Relaxed structures: amorphous Hf54Sc35Sr11 oxide

A learned potential made each cell by melting and quenching, and DFT then relaxed it at 0 K.

A cell of the glass, with its volume free (Hf20O62Sc12Sr4), relaxed in r2SCAN+rVV10:
98
Lattice="10.7078 0 0 0 10.7078 0 0 0 10.7078" pbc="T T T"
O 9.395 7.021 0.065
Hf 8.164 1.6 0.4
O 6.015 1.777 0.424
Hf 5.787 4.017 0.364
Sc 8.564 5.031 0.441
O 9.844 10.702 0.535
O 1.861 2.182 0.555
Hf 5.734 7.608 0.554
O 10.011 2.421 0.703
O 4.712 5.8 0.845
Hf 0.372 6.197 0.789
O 2.096 4.713 1.103
O 3.668 8.27 1.156
O 1.735 10.002 1.182
Hf 0.575 0.932 1.617
Sr 8.602 9.07 1.622
Hf 3.096 6.378 1.922
O 7.601 0.583 2.077
O 7.161 4.724 2.084
Hf 2.793 3.154 2.181
O 4.949 3.279 2.247
O 9.744 5.218 2.171
O 5.316 9.736 2.177
Sc 5.495 1.087 2.268
O 1.255 7.068 2.421
O 6.723 7.504 2.406
O 3.378 1.07 2.495
Hf 3.207 9.715 2.588
O 1.016 2.694 3.056
O 9.474 7.789 3.28
O 10.254 0.408 3.364
Sc 8.199 6.395 3.414
O 8.477 2.819 3.456
O 3.029 4.919 3.463
O 3.811 7.584 3.499
Hf 10.186 3.847 3.64
Hf 6.581 3.772 3.79
Sc 8.238 0.869 3.946
Hf 5.763 8.472 3.944
O 1.706 9.502 4.075
O 6.182 1.785 4.249
Sc 0.475 7.491 4.198
O 4.351 10.056 4.446
O 5.513 5.315 4.603
O 7.082 9.919 4.551
O 10.603 5.598 4.748
O 8.065 4.944 4.913
O 7.378 7.478 5.078
Hf 3.591 5.908 5.153
Hf 0.363 10.636 5.22
O 10.223 3.238 5.554
O 2.045 7.216 5.644
Sc 3.08 8.975 5.6
O 4.809 7.691 5.675
O 10.261 8.678 5.729
O 9.176 0.342 5.828
Sc 5.378 0.468 5.842
O 1.627 1.374 5.92
O 2.956 4.318 6.241
Hf 6.633 5.916 6.348
Hf 8.085 9.156 6.296
Sc 1.334 3.167 6.56
Hf 9.793 5.043 6.606
O 6.45 3.766 6.65
O 1.571 9.843 6.82
O 6.882 10.664 7.034
O 4.343 1.67 7.134
O 4.168 9.892 7.101
Sr 8.285 2.158 7.334
O 4.767 5.831 7.303
Sc 4.656 3.635 7.458
O 6.774 7.884 7.535
Hf 0.698 8.083 7.523
O 8.251 5.784 7.611
O 0.424 6.119 7.563
Sc 4.707 7.925 7.739
Hf 2.61 0.713 7.831
O 10.363 3.545 7.93
O 9.26 8.753 8.04
O 2.672 7.802 8.196
O 2.219 2.848 8.409
O 0.466 1.007 8.751
Sr 2.704 5.415 8.979
Sc 8.053 7.377 9.141
O 8.2 0.791 9.33
Sc 9.935 10.299 9.305
Sr 5.759 10.668 9.272
O 4.722 3.889 9.445
O 0.715 8.932 9.378
O 3.214 10.697 9.533
Hf 0.575 2.85 9.73
O 4.7 8.38 9.67
Hf 2.622 8.849 10.14
O 7.686 3.473 10.346
O 10.579 4.699 10.26
O 6.895 6.056 10.356
O 7.188 8.743 10.384
O 2.02 6.908 10.652

A cell of the glass, with its volume free (Hf20O65Sc14Sr4), relaxed in r2SCAN+rVV10:
103
Lattice="11.0008 0 0 0 11.0008 0 0 0 11.0008" pbc="T T T"
Hf 3.097 1.826 0.018
O 8.106 6.182 0.094
O 1.169 5.451 0.183
Sc 0.492 7.425 0.2
O 9.7 8.403 0.414
O 5.957 4.651 0.463
Sr 6.37 10.248 0.524
O 10.058 3.724 0.605
O 3.285 10.878 0.597
Sc 7.913 4.214 0.716
O 3.942 6.258 0.707
O 1.713 8.945 0.831
O 10.751 0.142 0.86
O 1.519 1.938 1.402
O 6.542 7.821 1.518
Hf 10.127 1.933 1.607
Sc 4.223 4.391 1.614
O 4.474 2.233 1.767
Sc 1.474 10.752 1.84
Sc 0.44 4.814 1.876
Sc 8.486 7.39 1.933
O 8.264 2.547 2.145
Sr 4.04 8.166 2.217
O 10.897 6.729 2.301
O 7.738 5.299 2.59
O 2.238 4.205 2.735
O 8.528 9.525 2.704
O 5.55 10.439 2.977
O 10.681 3.35 3.11
O 4.743 5.334 3.225
O 10.859 0.849 3.285
O 2.656 6.775 3.446
O 0.974 9.499 3.443
Hf 4.658 1.264 3.486
O 2.64 0.612 3.613
Sc 1.543 2.452 3.553
Hf 8.538 3.769 3.787
Hf 0.922 7.475 3.997
O 7.846 7.475 4.005
Hf 10.008 10.112 4.029
Hf 6.879 9.329 4.092
Hf 6.319 6.05 4.177
O 5.277 7.914 4.282
O 3.936 2.958 4.465
Hf 2.952 5.046 4.529
O 9.556 5.293 4.6
O 6.231 1.68 4.665
O 6.865 4.183 4.84
O 10.224 8.175 4.934
O 8.297 10.534 5.06
O 1.202 5.955 5.349
Hf 1.944 10.637 5.327
O 9.172 2.672 5.379
O 1.606 3.442 5.433
O 2.223 8.693 5.573
O 4.549 5.259 5.803
O 10.926 10.638 5.795
Sc 7.861 1.291 5.865
Sc 10.691 4.181 5.899
Hf 8.966 6.849 5.886
Sc 4.333 8.726 5.911
O 3.983 10.805 5.92
Hf 5.401 3.259 5.971
O 6.995 6.482 6.141
O 6.308 9.415 6.115
O 1.759 0.922 6.863
O 9.981 5.588 7.12
O 6.399 1.782 7.193
O 3.944 2.498 7.287
O 4.111 7.549 7.379
Sc 10.828 0.639 7.53
Hf 5.564 6.212 7.549
Sr 1.015 7.35 7.501
O 8.933 8.123 7.456
O 10.91 2.768 7.565
Hf 1.979 2.857 7.595
Sc 7.613 9.608 7.649
O 8.648 0.561 7.743
O 5.985 4.239 7.706
Hf 4.549 0.586 7.786
O 1.909 4.795 8.35
O 3.285 10.401 8.679
O 6.162 10.703 8.703
O 6.751 7.06 8.994
O 10.972 10.293 8.989
Hf 7.307 1.4 9.111
Sr 10.484 4.447 9.315
O 4.705 5.681 9.347
O 1.983 1.989 9.41
O 10.61 6.853 9.488
Sc 8.74 7.43 9.498
Sc 5.466 3.746 9.616
O 2.167 7.541 9.678
O 8.059 9.321 9.669
O 5.109 1.724 9.756
O 7.518 3.269 9.837
Hf 2.795 5.625 10.004
Hf 3.068 9.269 10.237
Hf 9.704 10.206 10.455
O 8.385 0.765 10.726
O 3.524 3.794 10.724
O 4.817 8.554 10.694
Hf 5.901 6.714 10.871

A cell of the glass, with its volume free (Hf20O62Sc12Sr4), relaxed in r2SCAN+rVV10:
98
Lattice="10.9455 0 0 0 10.9455 0 0 0 10.9455" pbc="T T T"
Hf 4.982 2.422 0.021
Sc 7.858 7.165 0.119
O 8.523 5.111 0.273
O 1.774 1.433 0.45
O 3.835 7.309 0.358
O 6.687 8.924 0.495
O 10.802 3.445 0.601
O 1.778 9.844 0.557
Hf 10.852 9.115 0.739
Hf 10.563 5.428 0.8
O 9.704 7.443 0.83
O 3.459 3.484 0.851
O 4.29 9.839 0.878
O 6.471 3.431 1.118
O 8.01 0.715 1.648
Hf 5.173 7.913 1.647
Sc 6.159 10.74 1.585
Hf 2.921 0.222 1.687
Hf 1.457 3.048 1.672
O 6.656 6.539 1.684
O 4.75 1.233 1.766
O 1.4 5.1 1.951
Hf 7.626 4.7 2.235
O 0.987 7.952 2.192
O 10.441 10.359 2.354
O 9.572 5.151 2.644
O 2.555 1.943 3.092
O 5.591 9.418 3.1
Sc 9.223 1.049 3.233
O 10.938 2.448 3.303
Sr 4.717 3.137 3.318
Hf 2.018 6.526 3.253
O 4.037 7.185 3.263
O 2.548 10.244 3.377
Hf 0.597 9.392 3.743
O 8.108 3.297 3.789
O 6.454 5.237 3.85
Sc 10.209 4.109 4.322
O 3.228 4.991 4.343
O 9.997 8.295 4.343
Sc 3.826 9.034 4.41
O 8.273 0.193 4.633
O 0.686 5.773 4.597
O 1.922 8.068 4.681
Sr 7.6 8.85 4.689
Sc 1.437 1.701 4.791
Hf 4.985 6.038 5.012
O 0.413 10.925 5.06
O 5.256 8.037 5.432
O 9.082 5.649 5.485
Hf 7.506 4.293 5.629
O 5.333 3.861 5.667
O 0.897 3.41 5.753
Hf 10.487 7.086 5.796
O 9.256 3.182 6.115
Hf 2.218 4.884 6.181
O 2.482 1.092 6.432
O 6.578 6.023 6.407
O 3.418 9.636 6.448
O 3.622 6.407 6.534
O 8.898 8.111 6.826
Sr 8.14 1.169 6.865
Sc 1.196 10.357 6.869
O 5.465 1.244 6.996
O 0.423 8.469 7.118
O 0.64 5.723 7.233
Hf 4.328 8.13 7.377
Hf 5.073 3.138 7.609
O 7.081 3.531 7.554
Sc 10.437 3.936 7.589
O 3.257 4.047 7.627
Hf 3.823 0.395 7.798
O 6.255 8.366 7.831
O 10.597 0.165 7.903
Hf 7.674 6.886 7.874
O 8.944 5.262 8.367
Sc 9.69 9.349 8.409
O 0.489 2.723 8.725
Sc 0.972 7.15 8.718
O 2.912 7.575 8.802
O 2.086 10.732 8.813
O 4.528 9.726 8.927
O 8.057 10.728 8.869
O 4.057 1.831 9.196
O 8.302 8.234 9.405
Sc 6.544 9.571 9.463
Hf 0.7 1.022 9.6
O 5.523 3.834 9.557
Hf 7.546 4.293 9.57
O 6.721 6.191 9.558
O 8.611 2.581 9.664
O 0.129 8.645 9.71
Sr 3.305 5.27 10.065
O 0.858 5.889 10.215
Sc 3.142 8.99 10.318
O 6.28 0.661 10.584
Hf 8.337 0.927 10.573
O 10.153 0.019 10.652

A cell of the glass, with its volume free (Hf20O65Sc14Sr4), relaxed in r2SCAN+rVV10:
103
Lattice="10.9694 0 0 0 10.9694 0 0 0 10.9694" pbc="T T T"
O 7.11 10.217 0.286
O 5.194 4.445 0.59
Hf 1.135 6.227 0.585
O 3.182 6.975 0.563
O 1.16 8.383 0.616
Sr 9.706 3.546 0.747
O 4.461 10.931 0.901
Sr 8.551 7.074 1.028
O 2.209 4.569 1.146
Sc 2.077 1.554 1.315
Hf 5.335 2.596 1.319
Hf 3.231 9.027 1.251
O 10.892 0.965 1.39
Sc 5.032 6.312 1.365
O 5.288 8.48 1.403
Hf 0.142 9.966 1.498
O 10.536 5.756 1.697
O 9.376 9.117 1.969
Hf 6.029 10.352 2.139
O 2.12 10.55 2.145
O 6.748 1.262 2.258
O 6.802 6.193 2.44
O 3.695 2.264 2.507
O 1.193 2.681 2.834
O 9.369 3.005 3.082
O 6.05 3.438 3.122
O 4.169 5.493 3.123
O 2.795 8.178 3.058
Hf 2.587 4.089 3.159
Sc 10.724 1.519 3.552
O 7.062 9.321 3.595
O 4.625 10.449 3.632
O 0.139 10.162 3.683
Hf 7.659 2.312 3.933
Hf 9.039 9.567 3.873
Hf 6.083 5.264 3.995
Sr 10.134 5.297 3.996
O 8.872 0.63 4.06
Sc 2.335 9.974 4.139
O 1.577 5.421 4.205
Sc 4.282 1.581 4.447
O 9.772 7.757 4.566
Sc 3.053 6.833 4.654
O 7.889 4.476 4.768
O 5.25 6.986 4.908
O 2.612 0.747 4.999
O 6.192 1.36 5.028
O 3.446 3.429 4.96
Sc 5.616 9.095 5.03
O 0.143 1.822 5.548
O 3.611 8.889 5.484
O 1.49 7.448 6.04
O 9.242 9.93 6.041
O 5.799 4.602 6.103
Hf 10.815 8.504 6.078
O 8.196 2.238 6.172
O 1.17 10.008 6.342
O 7.052 7.79 6.394
O 3.488 5.803 6.509
Sc 9.681 0.926 6.558
O 6.248 10.159 6.642
Sc 1.779 1.256 6.751
O 4.455 1.851 6.83
Hf 7.79 4.156 6.809
Hf 3.962 3.81 6.893
Hf 5.529 6.529 6.926
Hf 6.339 1.208 7.062
Hf 2.78 9.057 7.271
O 9.506 5.054 7.389
Sr 1.021 5.387 7.367
Hf 7.899 9.222 7.483
O 9.916 8.084 7.832
O 2.251 3.214 7.854
O 0.129 0.935 8.019
O 4.493 7.905 7.972
O 2.97 10.886 8.036
O 8.125 0.265 8.127
O 6.998 5.654 8.08
O 6.746 2.983 8.171
O 1.9 7.942 8.709
O 4.373 4.902 8.8
Sc 8.786 6.332 8.868
O 5.693 0.361 9.079
O 7.642 8.256 9.232
Hf 3.595 6.813 9.512
Sc 0.157 8.475 9.565
O 1.893 5.574 9.7
Sc 6.344 4.434 9.795
Hf 3.799 0.263 9.874
Hf 0.056 0.98 9.98
Sc 2.59 3.7 10.019
Hf 7.489 0.825 10.059
O 3.903 9.121 10.143
O 9.225 1.766 10.201
O 10.463 6.742 10.166
O 5.526 6.782 10.339
Sc 5.932 8.771 10.299
O 8.151 5.17 10.388
O 10.339 10.059 10.445
O 1.879 0.138 10.629
O 0.979 2.692 10.589
O 3.74 2.175 10.739
O 6.667 2.487 10.767

A cell of the glass, with its volume free (Hf20O62Sc12Sr4), relaxed in r2SCAN+rVV10:
98
Lattice="10.8546 0 0 0 10.8546 0 0 0 10.8546" pbc="T T T"
Hf 7.17 6.02 0.107
Hf 4.962 1.015 0.17
O 1.016 1.216 0.336
Sc 8.284 3.16 0.381
O 10 4.084 0.354
O 3.88 2.682 0.692
O 1.123 6 0.7
O 6.441 10.543 0.703
O 8.924 1.332 0.882
O 3.522 8.303 0.864
O 1.082 9.114 1.31
Hf 10.451 0.12 1.374
O 3.574 0.186 1.415
O 7.234 4.551 1.473
O 9.392 6.501 1.452
Sc 2.333 1.901 1.842
Sc 4.603 6.964 1.909
O 6.726 7.191 1.877
Hf 10.796 4.805 2.055
Sc 10.749 7.818 2.5
O 9.702 9.463 2.528
Hf 2.787 9.575 2.45
O 1.275 3.516 2.574
O 3.642 5.372 2.634
Sr 7.304 9.483 2.688
O 1.059 0.405 2.968
Sr 5.308 3.568 3.075
Hf 8.027 6.117 3.07
O 9.222 4.476 3.323
O 4.178 8.303 3.338
O 0.743 6.036 3.525
O 8.904 0.626 3.633
O 3.183 2.473 3.604
Hf 2.37 4.55 4.103
O 9.21 7.317 4.088
O 3.394 10.538 4.081
O 7.023 2.656 4.28
O 0.657 8.601 4.299
O 6.769 5.343 4.427
Sc 10.404 10.395 4.356
O 6.152 10.516 4.507
Hf 7.54 0.969 5.061
Hf 2.538 1.208 5.108
Sc 8.305 3.931 5.098
O 6.373 7.912 5.104
Hf 4.665 9.231 5.163
O 4.105 4.629 5.253
Hf 10.815 6.979 5.451
O 1.836 3.123 5.727
O 1.495 5.61 5.827
O 0.715 0.361 5.899
O 4.262 1.892 5.908
O 9.127 2.348 5.996
Hf 5.631 6.103 6.006
O 8.859 10.359 6.044
O 9.683 5.25 6.065
O 4.013 7.439 6.132
O 3.296 10.349 6.474
Sc 7.461 8.808 6.638
O 7.242 4.405 6.924
O 1.2 7.855 6.923
O 6.704 1.312 7.012
O 5.618 9.644 7.024
Hf 3.618 3.492 7.061
Sc 0.409 4.039 7.107
O 9.299 7.684 7.055
Sc 1.537 9.744 7.218
Hf 9.804 0.996 7.289
Hf 2.704 6.449 7.327
Hf 4.754 0.651 7.491
O 6.746 6.989 7.517
O 4.493 5.333 7.602
Hf 8.516 5.862 7.78
O 2.853 1.626 8.048
O 0.257 2.272 8.082
O 2.145 4.542 8.127
Hf 6.984 2.885 8.322
O 10.763 10.392 8.328
O 5.029 2.764 8.378
O 10.244 5.1 8.534
O 8.59 1.608 8.848
O 7.711 9.623 8.767
Sc 9.562 8.758 8.972
Sc 1.396 1.027 9.237
O 3.011 7.149 9.172
Sr 5.255 8.408 9.174
O 2.203 9.899 9.227
O 4.794 0.01 9.395
O 7.625 4.484 9.581
O 0.23 7.716 9.646
O 8.513 6.949 9.678
Hf 7.905 0.194 10.23
Sc 10.37 5.969 10.308
O 6.669 2.044 10.384
Sr 3.261 4.851 10.445
Hf 1.935 8.342 10.395
O 9.523 9.929 10.707
O 5.271 6.289 10.75

A cell of the glass, with its volume free (Hf20O65Sc14Sr4), relaxed in r2SCAN+rVV10:
103
Lattice="11.0797 0 0 0 11.0797 0 0 0 11.0797" pbc="T T T"
Sc 4.65 7.169 0.416
O 2.856 8.253 0.377
O 6.828 7.997 0.497
Hf 8.274 0.993 0.638
O 9.287 4.685 0.581
O 9.474 10.312 0.556
O 6.025 5.573 0.888
Sc 8.109 6.204 0.965
Hf 10.649 8.618 1.091
Sc 1.977 5.496 1.179
O 9.898 2.055 1.324
O 4.973 11.041 1.294
Hf 3.227 9.979 1.424
O 1.129 9.963 1.646
Hf 0.935 1.815 1.734
Hf 6.456 9.643 1.727
O 4.881 3.427 1.788
O 0.723 6.963 1.82
O 1.177 3.742 1.93
O 3.643 6.232 2.051
O 4.71 8.62 2.07
O 9.181 7.522 2.233
O 7.286 0.478 2.265
O 2.563 0.747 2.456
O 7.662 5.399 2.907
Sr 9.812 3.986 3.04
Hf 5.586 4.922 3.013
Sr 5.051 1.495 3.192
O 0.092 1.097 3.426
O 7.391 9.145 3.385
O 10.797 9.214 3.606
Hf 1.187 10.58 3.619
Sc 0.167 7.305 3.721
O 5.837 6.921 3.773
O 3.016 9.388 3.84
Hf 3.831 7.223 3.856
Hf 7.848 7.256 3.878
Sr 8.86 0.011 4.043
O 8.574 2.405 4.101
O 3.988 5.282 4.293
O 5.981 3.49 4.437
O 9.812 6.223 4.519
O 1.763 6.946 4.836
O 4.249 0.661 5.448
Hf 7.573 2.888 5.632
O 1.603 10.817 5.631
O 10.646 3.645 5.764
O 7.864 7.739 5.808
Hf 3.504 9.884 5.781
O 7.297 0.757 5.884
O 3.997 7.812 5.902
Sr 4.362 4.13 6.247
O 9.606 10.158 6.225
Hf 10 5.386 6.305
O 8.084 4.765 6.373
Hf 1.921 7.012 6.908
O 11.056 8.135 6.852
O 5.272 9.789 6.879
Hf 5.57 0.772 7.024
Hf 0.478 10.162 7.089
O 5.75 6.034 7.219
Hf 9.003 8.419 7.204
O 6.06 2.752 7.258
O 8.719 2.395 7.352
O 2.377 9.03 7.369
Sc 8.671 0.418 7.509
O 0.61 5.514 7.459
Sc 10.824 2.82 7.553
O 3.203 5.644 7.617
Hf 5.302 7.896 7.627
O 10.699 0.811 7.82
O 9.297 6.538 7.964
Sc 7.392 5.666 8.069
O 1.701 2.947 8.272
O 4.24 0.811 8.549
O 7.224 8.018 8.469
O 6.899 0.549 8.601
O 9.306 9.818 8.767
O 1.427 10.73 8.827
O 9.976 4.156 8.888
Sc 7.441 2.6 8.961
O 1.573 7.096 9.09
Hf 2.437 4.669 9.174
O 4.375 8.119 9.349
Sc 2.51 1.407 9.378
Sc 10.77 6.196 9.377
O 6.733 4.434 9.532
Hf 2.355 8.95 9.624
O 9.136 1.628 9.923
Sc 10.744 11.041 9.944
O 3.639 3.069 9.998
Sc 8.066 8.874 10.174
Sc 5.351 0.398 10.279
O 0.437 9.136 10.408
O 0.9 4.884 10.504
O 3.258 10.717 10.599
Sc 10.348 3.38 10.71
O 3.651 5.45 10.686
O 9.494 7.431 10.692
O 0.858 1.563 10.778
O 6.464 2.095 10.835
O 7.03 10.474 10.909
Hf 5.24 3.945 10.974
